Relaxed crystal structures

CuMo2O7 (P2/c), relaxed in r2SCAN+U:
{"group": "P2/c", "cell": {"a": 10.937, "b": 7.868, "c": 10.646, "beta": 91.17}, "sites": [["Cu", "2e", 0, 0.0467, 0.25], ["Cu", "4g", 0.3642, 0.4389, 0.9292], ["Mo", "4g", 0.0097, 0.2986, 0.5309], ["Mo", "4g", 0.3306, 0.2501, 0.6413], ["Mo", "4g", 0.3421, 0.204, 0.2082], ["O", "2f", 0.5, 0.1205, 0.25], ["O", "4g", 0.0041, 0.2226, 0.1217], ["O", "4g", 0.0344, 0.1298, 0.8739], ["O", "4g", 0.0953, 0.463, 0.9404], ["O", "4g", 0.171, 0.3067, 0.606], ["O", "4g", 0.2192, 0.0876, 0.2585], ["O", "4g", 0.3147, 0.2836, 0.056], ["O", "4g", 0.3461, 0.3868, 0.3045], ["O", "4g", 0.3631, 0.2614, 0.8028], ["O", "4g", 0.3652, 0.0505, 0.5868], ["O", "4g", 0.4194, 0.3988, 0.558]]}

Gd2MoO6 (I41/acd), relaxed in r2SCAN+U:
{"group": "I4_1/acd", "origin": 2, "cell": {"a": 5.547, "c": 31.26}, "sites": [["Gd", "16d", 0, 0.25, 0.0373], ["Mo", "8a", 0, 0.25, 0.375], ["O", "16e", 0.2573, 0, 0.25], ["O", "32g", 0.1759, 0.4223, 0.4118]]}
